Relaxed structures from a DFT study of Mn on La's site in La2O3 (P-3m1)

They can include metastable forms and reference structures, such as a clean host or a free molecule. Learned potentials proposed many of the starting structures, and made any amorphous part.

A periodic cell (La47MnO72, net moment 4 μB), relaxed in HSE06:
120
Lattice="0 13.6321 0 11.8057 -6.816 0 0 -6.816 -12.254" pbc="T T T"
O 7.869 -0.021 -12.252
O 5.912 3.395 -12.252
O 7.909 -6.844 -12.231
O 5.903 -3.412 -12.204
O 3.97 0.045 -12.218
O 4.177 -7.04 -12.118
O 1.931 -3.107 -12.117
La 0.099 -4.481 -10.835
La 3.951 -4.536 -10.789
La 0.004 2.31 -10.756
La 2.089 5.702 -10.813
La 5.919 -7.966 -10.726
La 9.836 -7.929 -10.74
La 7.847 -4.551 -10.736
La 9.758 -1.178 -10.737
La 1.968 -1.123 -10.738
La 5.876 -1.129 -10.725
La 3.971 2.262 -10.728
La 7.903 2.259 -10.747
O 9.928 1.109 -10.207
O 0.019 4.635 -10.197
O 7.926 -9.129 -10.071
O 11.776 -9.076 -10.071
O 2.002 -5.682 -10.13
O 5.907 -5.664 -10.059
O 9.846 -5.653 -10.098
O 3.955 -2.279 -10.056
O 7.845 -2.27 -10.055
O 5.939 1.141 -10.058
O 1.964 1.204 -10.099
O 3.952 4.507 -10.027
O 0.038 -4.54 -8.355
O 5.925 -7.957 -8.258
O 9.842 -7.92 -8.29
O 3.932 -4.546 -8.317
O 7.868 -4.536 -8.283
O 11.795 -4.486 -8.346
O 1.962 -1.124 -8.286
O 9.823 -1.144 -8.334
O 7.93 2.238 -8.324
O 3.962 2.253 -8.273
O 1.999 5.668 -8.307
O 5.882 -1.119 -8.242
La 11.796 -9.096 -7.67
La 9.845 -5.657 -7.66
La 3.916 -2.288 -7.657
La 9.901 1.137 -7.696
La 1.962 1.163 -7.659
La 0.013 4.584 -7.705
La 1.982 7.941 -7.679
La 5.895 -5.679 -7.645
La 7.854 -2.267 -7.621
La 5.943 1.166 -7.623
La 3.967 4.526 -7.628
La 7.899 4.523 -7.64
O 11.793 -0.001 -6.183
O 5.998 3.393 -6.167
O 9.886 3.4 -6.161
O 7.911 -6.802 -6.08
O 1.958 -3.396 -6.126
O 5.889 -3.422 -6.115
O 9.857 -3.406 -6.122
O 7.88 -0.011 -6.116
O 0.004 0.07 -6.118
O 1.907 3.313 -6.09
O 3.925 6.82 -6.125
O 3.793 0.028 -6.024
La 11.781 -4.51 -4.664
La 1.973 -1.148 -4.665
La 9.833 -7.925 -4.597
La 7.854 -4.564 -4.612
La 3.929 -4.55 -4.609
La 5.896 -1.155 -4.614
La 9.833 -1.136 -4.617
La 7.854 2.253 -4.603
La 11.795 2.284 -4.62
La 1.972 5.686 -4.621
La 5.902 5.658 -4.606
La 3.854 2.202 -4.483
O 3.906 -2.27 -3.951
O 7.875 -2.285 -3.974
O 5.881 1.116 -3.979
O 9.84 1.138 -3.957
O 3.92 4.513 -4.004
O 7.888 4.537 -3.953
O 5.89 7.93 -3.959
O 1.952 7.958 -3.969
O 9.84 -5.658 -3.916
O 0.002 4.545 -3.949
O -0.001 11.367 -3.938
O 1.826 1.071 -3.762
O 7.848 -4.552 -2.173
O 5.919 -1.16 -2.217
O 9.846 -1.139 -2.182
O 1.947 -1.007 -2.156
O 7.846 2.25 -2.162
O 11.799 2.275 -2.168
O 1.981 5.704 -2.213
O 5.88 5.654 -2.177
O 3.932 9.094 -2.179
O 0.095 2.212 -2.14
O 3.992 2.291 -2.143
O 9.836 5.692 -2.142
Mn 1.257 0.737 -1.957
La 9.801 -5.656 -1.51
La 7.88 -2.276 -1.526
La 3.94 -2.236 -1.515
La 5.845 1.106 -1.516
La 9.826 1.117 -1.521
La 0.04 4.548 -1.519
La 3.896 4.486 -1.524
La 7.852 4.527 -1.524
La 11.796 4.521 -1.52
La 5.874 7.936 -1.518
La 1.968 7.96 -1.526
O 0.269 0.164 -0.407
O 9.87 -3.419 -0.077
O 1.987 10.293 -0.064
O 9.819 3.445 -0.003
O 0.006 6.826 -0.029

A periodic cell (La47MnO72, charge +1, net moment 3 μB), relaxed in HSE06:
120
Lattice="0 13.6321 0 11.8057 -6.816 0 0 -6.816 -12.254" pbc="T T T"
O 1.961 -3.055 -12.207
O 11.494 -0.15 -12.199
O 4.263 -6.994 -12.139
La 9.861 -7.945 -10.756
La 3.939 -4.574 -10.775
La 0.003 -4.548 -10.789
La 11.77 -4.504 -10.755
La 1.971 -1.135 -10.753
La 1.982 5.695 -10.795
La 5.92 -7.962 -10.722
La 7.844 -4.578 -10.733
La 5.872 -1.137 -10.746
La 9.823 -1.125 -10.742
La 7.888 2.249 -10.734
La 3.977 2.298 -10.746
O 1.962 -5.675 -10.154
O 1.965 1.225 -10.164
O 7.946 -9.132 -10.1
O 11.779 -9.099 -10.076
O 9.827 -5.67 -10.119
O 3.962 -2.305 -10.063
O 7.803 -2.316 -10.121
O 5.915 1.128 -10.105
O 0.019 4.548 -10.072
O 3.915 4.52 -10.056
O 5.911 -5.659 -10.022
O 9.839 1.169 -10.043
O 9.838 -7.935 -8.321
O 0.02 -4.552 -8.309
O 3.917 -4.574 -8.282
O 7.869 -4.544 -8.283
O 11.784 -4.534 -8.321
O 1.976 -1.113 -8.295
O 5.9 -1.132 -8.302
O 9.805 -1.136 -8.265
O 3.955 2.258 -8.313
O 7.87 2.272 -8.27
O 1.971 5.705 -8.33
O 5.93 -7.971 -8.245
La 11.799 -9.092 -7.682
La 9.827 -5.685 -7.665
La 3.941 -2.299 -7.679
La 7.848 -2.28 -7.656
La 5.918 1.127 -7.657
La 1.957 1.166 -7.721
La 3.921 4.55 -7.668
La 0.008 4.574 -7.684
La 1.955 7.939 -7.663
La 5.898 -5.687 -7.627
La 9.86 1.147 -7.641
La 7.908 4.545 -7.65
O 1.97 3.394 -6.173
O 7.932 -6.806 -6.099
O 5.872 -3.391 -6.111
O 9.872 -3.445 -6.099
O 1.962 -3.327 -6.1
O 0.004 0.031 -6.141
O 3.912 0.033 -6.091
O 7.806 0.009 -6.072
O 5.836 3.338 -6.069
O 9.896 3.457 -6.125
O 0.02 6.802 -6.132
O 3.912 6.751 -6.081
La 11.721 -4.493 -4.753
La 1.985 -1.172 -4.756
La 3.982 2.271 -4.738
La 9.839 -7.944 -4.621
La 7.876 -4.569 -4.591
La 3.939 -4.523 -4.579
La 5.908 -1.14 -4.614
La 9.845 -1.13 -4.598
La 7.839 2.245 -4.579
La 1.975 5.691 -4.619
La 5.868 5.651 -4.583
La 0 9.134 -4.584
O 1.914 1.166 -4.06
O 7.89 -2.291 -3.969
O 9.844 1.148 -3.958
O 7.853 4.526 -3.975
O 5.892 7.935 -3.952
O 1.963 7.984 -3.963
O 9.882 -5.648 -3.925
O 11.802 -2.308 -3.943
O 0.082 -2.21 -3.901
O 3.875 -2.244 -3.919
O 5.844 1.16 -3.899
O 3.922 4.447 -3.896
Mn 1.909 1.169 -2.308
O 7.879 -4.567 -2.162
O 5.945 -1.171 -2.226
O 9.852 -1.14 -2.167
O 0.336 2.093 -2.185
O 11.804 2.312 -2.157
O 1.968 5.73 -2.231
O 5.878 5.652 -2.156
O 9.798 5.665 -2.237
O 2.067 -0.596 -2.136
O 3.51 1.921 -2.132
O 7.85 2.253 -2.149
O 3.939 9.111 -2.144
La 9.882 -5.72 -1.499
La 7.89 -2.292 -1.537
La 3.958 -2.198 -1.49
La 5.852 1.067 -1.478
La 9.844 1.14 -1.523
La 0.058 4.536 -1.506
La 3.857 4.518 -1.479
La 7.864 4.532 -1.544
La 11.785 4.627 -1.484
La 5.902 7.936 -1.518
La 1.96 7.975 -1.537
O 9.98 -3.497 -0.101
O 5.71 3.277 -0.104
O 1.962 10.47 -0.133
O 5.885 -3.395 0.001
O 7.828 0.003 -0.005
O 11.801 -0.03 -0.04
O 9.887 3.456 -0.037
O 3.94 6.742 -0.025
O 7.906 6.822 -0.017

A periodic cell (La47MnO72, charge +2, net moment 2 μB), relaxed in HSE06:
120
Lattice="0 13.6321 0 11.8057 -6.816 0 0 -6.816 -12.254" pbc="T T T"
O 4.28 -6.987 -12.184
O 1.968 -3.015 -12.21
O 11.46 -0.171 -12.184
La 9.867 -7.948 -10.756
La 0 -4.566 -10.79
La 3.935 -4.566 -10.789
La 11.766 -4.508 -10.751
La 5.873 -1.132 -10.756
La 3.975 2.308 -10.751
La 1.968 5.693 -10.807
La 5.921 -7.948 -10.726
La 7.843 -4.569 -10.73
La 1.967 -1.139 -10.744
La 9.82 -1.132 -10.726
La 7.897 2.247 -10.73
O 1.967 -5.68 -10.169
O 1.967 1.227 -10.179
O 7.944 -9.13 -10.13
O 11.772 -9.115 -10.076
O 9.823 -5.677 -10.133
O 3.968 -2.299 -10.076
O 7.796 -2.314 -10.13
O 5.918 1.139 -10.132
O 0.017 4.536 -10.074
O 3.918 4.536 -10.074
O 5.908 -5.65 -10.03
O 9.833 1.166 -10.031
O 9.837 -7.94 -8.333
O 0.02 -4.573 -8.297
O 3.915 -4.573 -8.297
O 7.867 -4.536 -8.281
O 11.786 -4.545 -8.325
O 1.967 -1.118 -8.282
O 5.904 -1.124 -8.333
O 3.955 2.271 -8.325
O 7.874 2.28 -8.281
O 1.967 5.7 -8.344
O 5.941 -7.959 -8.247
O 9.799 -1.143 -8.247
La 11.786 -9.114 -7.695
La 9.819 -5.69 -7.674
La 3.954 -2.298 -7.695
La 7.829 -2.272 -7.653
La 5.922 1.126 -7.674
La 1.967 1.165 -7.742
La 7.912 4.544 -7.653
La 0.009 4.57 -7.689
La 3.926 4.57 -7.689
La 1.967 7.929 -7.669
La 5.891 -5.673 -7.631
La 9.85 1.143 -7.631
O 1.967 3.375 -6.165
O 7.975 -6.79 -6.085
O 9.912 -3.479 -6.084
O 5.843 -3.359 -6.134
O 1.967 -3.323 -6.098
O 0.005 0.036 -6.12
O 3.929 0.036 -6.12
O 7.766 0.026 -6.086
O 5.829 3.338 -6.084
O 9.897 3.457 -6.134
O 0.028 6.75 -6.103
O 3.907 6.75 -6.103
La 11.737 -4.511 -4.806
La 1.967 -1.208 -4.834
La 4.003 2.304 -4.806
La 9.844 -7.941 -4.618
La 7.906 -4.577 -4.584
La 3.938 -4.507 -4.584
La 9.871 -1.152 -4.589
La 5.896 -1.126 -4.618
La 7.835 2.239 -4.584
La 11.802 2.309 -4.584
La 1.967 5.688 -4.617
La 5.87 5.663 -4.589
O 1.967 1.132 -4.059
O 7.895 -2.293 -3.989
O 9.842 1.133 -3.973
O 7.845 4.523 -3.989
O 5.899 7.949 -3.973
O 1.967 7.99 -3.973
O 9.931 -5.632 -3.875
O 0.095 -2.215 -3.893
O 3.84 -2.215 -3.893
O 5.81 1.184 -3.875
O 0.006 4.447 -3.894
O 3.928 4.447 -3.894
Mn 1.967 1.14 -2.336
O 7.877 -4.565 -2.165
O 5.958 -1.172 -2.244
O 9.854 -1.143 -2.167
O 7.864 2.251 -2.165
O 11.796 2.294 -2.16
O 9.782 5.644 -2.243
O 5.887 5.673 -2.167
O 1.967 5.753 -2.241
O 3.945 9.11 -2.16
O 1.967 -0.51 -2.061
O 0.535 1.968 -2.082
O 3.4 1.968 -2.082
La 7.891 -2.294 -1.557
La 7.849 4.522 -1.557
La 9.838 -5.76 -1.459
La 4.002 -2.227 -1.467
La 5.903 1.056 -1.459
La 9.839 1.132 -1.53
La 0.071 4.58 -1.468
La 3.864 4.58 -1.468
La 11.739 4.589 -1.467
La 5.902 7.948 -1.53
La 1.967 7.987 -1.546
O 1.967 10.481 -0.155
O 10.03 -3.537 -0.132
O 11.798 -0.077 -0.053
O 5.71 3.279 -0.132
O 3.943 6.739 -0.053
O 5.843 -3.367 -0.048
O 7.799 0.027 -0.041
O 9.897 3.449 -0.048
O 7.941 6.843 -0.041

A periodic cell (La47MnO72, charge +4, net moment 2 μB), relaxed in HSE06:
120
Lattice="0 13.6321 0 11.8057 -6.816 0 0 -6.816 -12.254" pbc="T T T"
O 4.067 -6.964 -12.116
O 1.879 -3.234 -12.115
O 11.488 -0.16 -12.083
La 11.76 -11.469 -10.758
La 9.929 -7.968 -10.752
La 5.871 -1.115 -10.758
La 3.976 2.371 -10.759
La 1.863 5.688 -10.783
La 6.039 -7.962 -10.706
La 3.932 -4.553 -10.723
La 7.856 -4.566 -10.727
La 11.749 -4.515 -10.745
La 9.792 -1.147 -10.7
La 1.995 -1.032 -10.723
La 7.898 2.247 -10.732
O 1.987 1.228 -10.188
O 3.955 4.642 -10.155
O 7.962 -9.107 -10.132
O 1.969 -5.689 -10.127
O 5.889 -5.675 -10.073
O 9.82 -5.698 -10.132
O 0.071 -2.33 -10.147
O 3.924 -2.289 -10.117
O 7.769 -2.318 -10.118
O 5.901 1.166 -10.149
O 11.771 -2.307 -10.049
O 9.79 1.136 -10.003
O 5.875 -1.104 -8.35
O 5.992 -7.952 -8.295
O 9.911 -7.96 -8.341
O 0.002 -4.596 -8.284
O 3.918 -4.563 -8.295
O 11.787 -4.563 -8.323
O 7.865 -4.546 -8.285
O 1.973 -1.074 -8.336
O 3.955 2.34 -8.334
O 7.871 2.298 -8.283
O 1.941 5.675 -8.342
O 9.77 -1.157 -8.213
La 9.821 -5.694 -7.67
La 0.037 -2.327 -7.707
La 3.94 -2.284 -7.686
La 11.782 -2.264 -7.656
La 5.925 1.147 -7.701
La 1.974 1.19 -7.727
La 3.95 4.636 -7.727
La 1.96 7.905 -7.657
La 5.895 -5.67 -7.633
La 7.784 -2.275 -7.648
La 9.826 1.129 -7.608
La 7.958 4.554 -7.63
O 5.822 -3.335 -6.164
O 3.939 6.729 -6.153
O 7.998 -6.812 -6.099
O 9.927 -3.511 -6.054
O 1.96 -3.269 -6.123
O 3.901 0.066 -6.114
O 7.732 0.058 -6.08
O 1.962 3.362 -6.109
O 5.857 3.392 -6.088
O 9.901 3.465 -6.114
O 0.03 6.719 -6.088
O 0.104 0.069 -6.049
La 4.021 2.343 -4.9
La 11.77 -4.533 -4.765
La 1.965 -1.161 -4.793
La 9.868 -7.945 -4.594
La 7.935 -4.565 -4.58
La 3.95 -4.514 -4.603
La 5.877 -1.091 -4.599
La 9.854 -1.146 -4.6
La 7.849 2.261 -4.601
La 1.956 5.652 -4.593
La 5.904 5.67 -4.61
La 0.005 9.123 -4.58
O 7.858 -2.27 -3.981
O 9.847 1.137 -3.978
O 7.871 4.54 -3.97
O 1.982 7.955 -3.977
O 5.914 7.961 -3.992
O 11.787 -2.363 -3.868
O 3.843 -2.232 -3.885
O 2.076 1.194 -3.9
O 5.789 1.234 -3.853
O 3.953 4.436 -3.866
O 0.113 11.415 -3.862
O 9.944 -5.638 -3.848
O 7.889 -4.552 -2.165
O 5.897 -1.123 -2.192
O 9.83 -1.134 -2.165
Mn 1.966 1.142 -2.19
O 7.873 2.258 -2.177
O 9.811 5.65 -2.207
O 1.96 5.68 -2.176
O 5.901 5.689 -2.18
O 0.002 9.099 -2.158
O 3.948 9.091 -2.17
O 1.961 -0.519 -1.955
O 0.519 1.969 -1.98
La 7.85 -2.278 -1.557
O 3.34 1.927 -1.644
La 1.969 7.953 -1.551
La 3.972 -2.309 -1.505
La 11.775 -2.221 -1.495
La 5.974 1.133 -1.488
La 9.847 1.147 -1.531
La 7.874 4.539 -1.543
La 3.968 4.623 -1.496
La 11.748 4.567 -1.456
La 5.929 7.959 -1.539
La 9.834 -5.752 -1.446
O 5.744 3.316 -0.158
O 10.003 -3.526 -0.108
O 5.852 -3.35 -0.062
O 7.765 0.042 -0.051
O 3.934 6.715 -0.072
O 1.975 10.443 -0.136
O 11.799 -0.085 -0.044
O 9.88 3.42 -0.044
O 7.922 6.846 -0.044

A periodic cell (La47MnO72, charge +3, net moment 1 μB), relaxed in HSE06:
120
Lattice="0 13.6321 0 11.8057 -6.816 0 0 -6.816 -12.254" pbc="T T T"
O 1.967 -3.255 -12.164
O 4.306 -6.951 -12.142
O 11.437 -0.135 -12.14
La 11.767 -11.459 -10.767
La 9.887 -7.96 -10.755
La 3.976 -4.642 -10.767
La 5.856 -1.144 -10.755
La 1.968 5.684 -10.789
La 5.943 -7.95 -10.709
La 7.867 -4.566 -10.718
La 11.761 -4.489 -10.747
La 1.969 -1.053 -10.728
La 9.8 -1.134 -10.708
La 3.982 2.327 -10.747
La 7.875 2.251 -10.718
O 1.969 -5.696 -10.151
O 1.969 1.203 -10.19
O 7.963 -9.128 -10.113
O 9.838 -5.682 -10.129
O 0.037 -2.324 -10.142
O 3.901 -2.324 -10.141
O 7.779 -2.312 -10.113
O 5.904 1.134 -10.128
O 0.004 4.543 -10.069
O 3.933 4.544 -10.069
O 5.946 -5.66 -10.006
O 9.796 1.156 -10.005
O 9.883 -7.95 -8.345
O 0.009 -4.593 -8.301
O 3.927 -4.592 -8.301
O 7.885 -4.531 -8.262
O 11.797 -4.536 -8.325
O 1.968 -1.091 -8.341
O 5.86 -1.134 -8.344
O 3.946 2.281 -8.325
O 7.857 2.285 -8.262
O 1.968 5.687 -8.335
O 5.958 -7.961 -8.224
O 9.784 -1.145 -8.224
La 9.836 -5.692 -7.672
La 0.009 -2.321 -7.713
La 3.928 -2.32 -7.713
La 11.804 -2.239 -7.678
La 5.907 1.125 -7.672
La 1.968 1.173 -7.718
La 3.938 4.577 -7.679
La 1.969 7.911 -7.659
La 5.91 -5.672 -7.611
La 7.802 -2.267 -7.648
La 9.832 1.144 -7.611
La 7.941 4.549 -7.648
O 8 -6.792 -6.083
O 9.926 -3.483 -6.065
O 1.968 -3.287 -6.127
O 5.814 -3.343 -6.14
O 7.743 0.024 -6.082
O 0.055 0.058 -6.104
O 3.881 0.058 -6.105
O 5.816 3.334 -6.064
O 1.968 3.372 -6.122
O 9.928 3.473 -6.14
O 0.036 6.745 -6.096
O 3.901 6.745 -6.097
La 11.745 -4.5 -4.799
La 1.968 -1.18 -4.814
La 3.997 2.316 -4.799
La 9.86 -7.94 -4.607
La 7.927 -4.57 -4.58
La 3.943 -4.5 -4.573
La 5.883 -1.124 -4.607
La 9.851 -1.139 -4.61
La 7.815 2.246 -4.58
La 11.799 2.316 -4.573
La 1.968 5.683 -4.594
La 5.892 5.677 -4.611
O 7.884 -2.286 -3.991
O 9.836 1.146 -3.982
O 1.968 1.157 -3.978
O 7.858 4.53 -3.991
O 1.969 7.98 -3.953
O 5.906 7.962 -3.983
O 9.951 -5.628 -3.855
O 11.79 -2.348 -3.878
O 0.108 -2.209 -3.868
O 3.829 -2.209 -3.868
O 5.791 1.188 -3.855
O 3.952 4.468 -3.879
Mn 1.968 1.168 -2.261
O 7.88 -4.556 -2.168
O 5.945 -1.17 -2.229
O 9.838 -1.125 -2.18
O 7.862 2.26 -2.168
O 9.797 5.646 -2.228
O 1.968 5.703 -2.175
O 5.905 5.691 -2.181
O 11.795 2.299 -2.146
O 3.947 9.116 -2.146
O 1.968 -0.479 -1.966
O 0.558 2.019 -1.96
O 3.378 2.02 -1.959
La 7.876 -2.288 -1.55
La 7.866 4.528 -1.55
La 3.997 -2.222 -1.454
La 11.78 -2.197 -1.501
La 9.825 1.153 -1.529
La 3.963 4.62 -1.501
La 11.746 4.593 -1.454
La 1.968 7.983 -1.541
La 5.917 7.969 -1.529
La 9.83 -5.754 -1.445
La 5.912 1.062 -1.445
O 10.009 -3.511 -0.138
O 11.803 -0.093 -0.056
O 5.733 3.305 -0.138
O 3.94 6.723 -0.056
O 1.968 10.467 -0.127
O 5.857 -3.373 -0.034
O 7.811 0.03 -0.044
O 9.886 3.443 -0.035
O 7.93 6.846 -0.044

A periodic cell (La47MnO72, charge +3, net moment 1 μB), relaxed in HSE06:
120
Lattice="0 13.6321 0 11.8057 -6.816 0 0 -6.816 -12.254" pbc="T T T"
O 4.305 -6.952 -12.152
O 1.97 -3.257 -12.176
O 11.436 -0.138 -12.154
La 11.766 -11.461 -10.779
La 9.886 -7.963 -10.767
La 3.976 -4.646 -10.779
La 11.76 -4.491 -10.759
La 5.855 -1.147 -10.767
La 3.981 2.324 -10.759
La 1.969 5.681 -10.802
La 5.942 -7.952 -10.721
La 7.867 -4.568 -10.73
La 1.967 -1.056 -10.74
La 9.799 -1.136 -10.721
La 7.875 2.247 -10.73
O 1.968 -5.699 -10.163
O 0.035 -2.326 -10.153
O 3.899 -2.327 -10.154
O 1.968 1.2 -10.202
O 7.963 -9.131 -10.126
O 9.838 -5.685 -10.141
O 7.779 -2.315 -10.126
O 5.904 1.131 -10.14
O 0.004 4.541 -10.081
O 3.933 4.541 -10.081
O 5.946 -5.663 -10.017
O 9.796 1.153 -10.018
O 9.882 -7.953 -8.357
O 1.968 -1.094 -8.352
O 5.859 -1.137 -8.357
O 0.009 -4.595 -8.313
O 3.927 -4.595 -8.313
O 7.885 -4.534 -8.274
O 11.796 -4.538 -8.337
O 3.945 2.277 -8.338
O 7.856 2.282 -8.274
O 1.968 5.684 -8.347
O 5.958 -7.963 -8.236
O 9.784 -1.147 -8.237
La 9.835 -5.694 -7.684
La 0.008 -2.323 -7.725
La 3.927 -2.324 -7.725
La 7.802 -2.27 -7.66
La 11.804 -2.241 -7.691
La 5.906 1.122 -7.684
La 1.968 1.17 -7.73
La 7.94 4.546 -7.66
La 3.938 4.574 -7.69
La 1.968 7.908 -7.671
La 5.91 -5.675 -7.623
La 9.832 1.141 -7.623
O 5.814 -3.347 -6.151
O 9.927 3.47 -6.152
O 8 -6.794 -6.094
O 9.925 -3.485 -6.077
O 1.968 -3.29 -6.139
O 7.743 0.02 -6.095
O 0.053 0.055 -6.117
O 3.881 0.056 -6.116
O 5.815 3.33 -6.077
O 1.968 3.368 -6.134
O 0.036 6.742 -6.109
O 3.9 6.743 -6.107
La 11.745 -4.502 -4.813
La 1.968 -1.183 -4.826
La 3.996 2.312 -4.809
La 9.86 -7.942 -4.619
La 7.927 -4.573 -4.591
La 3.943 -4.503 -4.586
La 5.883 -1.127 -4.619
La 9.85 -1.142 -4.623
La 7.815 2.243 -4.592
La 11.799 2.313 -4.585
La 1.968 5.681 -4.607
La 5.891 5.674 -4.622
O 7.884 -2.289 -4.002
O 9.836 1.144 -3.995
O 1.966 1.154 -3.99
O 7.858 4.528 -4.003
O 1.968 7.977 -3.965
O 5.906 7.959 -3.994
O 9.952 -5.63 -3.867
O 11.79 -2.351 -3.89
O 0.108 -2.212 -3.88
O 3.828 -2.212 -3.88
O 5.792 1.185 -3.868
O 3.951 4.465 -3.89
Mn 1.97 1.164 -2.273
O 7.88 -4.559 -2.18
O 5.945 -1.173 -2.24
O 9.838 -1.128 -2.193
O 7.862 2.257 -2.18
O 11.795 2.297 -2.158
O 9.797 5.643 -2.241
O 1.968 5.7 -2.188
O 5.904 5.688 -2.192
O 3.947 9.113 -2.158
O 1.969 -0.482 -1.978
O 0.562 2.018 -1.966
O 3.383 2.015 -1.978
La 7.876 -2.291 -1.562
La 7.866 4.525 -1.563
La 1.968 7.98 -1.553
La 9.83 -5.757 -1.457
La 3.996 -2.226 -1.467
La 11.779 -2.199 -1.512
La 5.912 1.059 -1.458
La 9.825 1.151 -1.541
La 3.962 4.616 -1.513
La 11.745 4.591 -1.466
La 5.917 7.966 -1.541
O 10.009 -3.514 -0.151
O 5.733 3.302 -0.15
O 11.802 -0.096 -0.068
O 7.812 0.027 -0.056
O 3.94 6.721 -0.068
O 7.93 6.843 -0.056
O 1.968 10.464 -0.14
O 5.856 -3.376 -0.047
O 9.886 3.441 -0.047

A periodic cell (La47MnO72, charge +1, net moment 3 μB), relaxed in HSE06:
120
Lattice="0 13.6321 0 11.8057 -6.816 0 0 -6.816 -12.254" pbc="T T T"
O 1.964 -3.057 -12.214
O 11.496 -0.152 -12.205
O 4.266 -6.996 -12.145
La 9.863 -7.947 -10.762
La 3.942 -4.576 -10.782
La 0.005 -4.55 -10.795
La 11.772 -4.505 -10.761
La 1.973 -1.137 -10.76
La 5.875 -1.138 -10.752
La 3.98 2.297 -10.752
La 1.984 5.694 -10.801
La 5.923 -7.963 -10.728
La 7.847 -4.579 -10.739
La 9.825 -1.127 -10.748
La 7.89 2.248 -10.74
O 1.965 -5.677 -10.161
O 1.967 1.224 -10.17
O 7.948 -9.133 -10.105
O 11.782 -9.101 -10.082
O 9.83 -5.672 -10.125
O 3.964 -2.306 -10.07
O 7.805 -2.317 -10.127
O 5.917 1.127 -10.111
O 0.021 4.546 -10.078
O 3.918 4.519 -10.063
O 5.914 -5.66 -10.028
O 9.841 1.168 -10.048
O 5.932 -7.972 -8.251
O 9.84 -7.937 -8.326
O 0.022 -4.554 -8.315
O 3.92 -4.575 -8.289
O 7.871 -4.546 -8.288
O 11.786 -4.536 -8.327
O 1.979 -1.114 -8.301
O 5.902 -1.133 -8.308
O 9.808 -1.137 -8.271
O 3.957 2.256 -8.32
O 7.873 2.27 -8.276
O 1.974 5.704 -8.337
La 11.802 -9.094 -7.688
La 9.829 -5.687 -7.671
La 3.943 -2.301 -7.686
La 7.85 -2.282 -7.662
La 5.921 1.126 -7.663
La 1.96 1.164 -7.727
La 3.923 4.548 -7.674
La 7.91 4.543 -7.656
La 0.011 4.572 -7.69
La 1.958 7.937 -7.669
La 5.9 -5.688 -7.633
La 9.862 1.145 -7.646
O 1.972 3.393 -6.18
O 7.933 -6.808 -6.105
O 5.873 -3.393 -6.117
O 9.875 -3.446 -6.105
O 1.965 -3.328 -6.106
O 0.007 0.029 -6.146
O 3.913 0.032 -6.098
O 7.81 0.007 -6.078
O 5.838 3.337 -6.076
O 9.899 3.455 -6.13
O 3.913 6.749 -6.088
O 0.023 6.8 -6.138
La 11.723 -4.495 -4.759
La 1.987 -1.172 -4.762
La 3.985 2.27 -4.744
La 9.841 -7.946 -4.627
La 7.878 -4.571 -4.597
La 3.941 -4.524 -4.585
La 5.911 -1.141 -4.62
La 9.847 -1.132 -4.604
La 7.842 2.244 -4.586
La 1.977 5.69 -4.625
La 5.871 5.65 -4.589
La 0.002 9.133 -4.59
O 1.917 1.166 -4.066
O 7.892 -2.292 -3.975
O 9.847 1.146 -3.964
O 7.855 4.525 -3.981
O 5.894 7.933 -3.958
O 1.966 7.983 -3.969
O 9.883 -5.65 -3.931
O 0.085 -2.211 -3.907
O 3.877 -2.245 -3.924
O 5.848 1.158 -3.906
O 3.924 4.446 -3.902
O -0.001 4.506 -3.949
Mn 1.913 1.17 -2.314
O 7.882 -4.568 -2.168
O 5.948 -1.172 -2.232
O 9.855 -1.142 -2.174
O 0.337 2.089 -2.191
O 7.853 2.251 -2.156
O 1.97 5.729 -2.237
O 5.88 5.651 -2.163
O 9.8 5.663 -2.243
O 0.001 9.127 -2.162
O 3.941 9.11 -2.15
O 2.069 -0.595 -2.14
O 3.516 1.919 -2.139
La 7.866 4.53 -1.55
La 9.884 -5.722 -1.505
La 7.892 -2.294 -1.544
La 3.96 -2.198 -1.496
La 5.855 1.066 -1.485
La 9.846 1.138 -1.529
La 0.061 4.535 -1.512
La 3.859 4.517 -1.485
La 11.787 4.626 -1.49
La 5.904 7.935 -1.524
La 1.963 7.973 -1.543
O 9.982 -3.498 -0.107
O 5.713 3.277 -0.11
O 1.965 10.47 -0.139
O 5.887 -3.396 -0.005
O 7.831 0.001 -0.011
O 11.803 -0.032 -0.047
O 9.888 3.454 -0.042
O 3.943 6.741 -0.032
O 7.908 6.82 -0.023
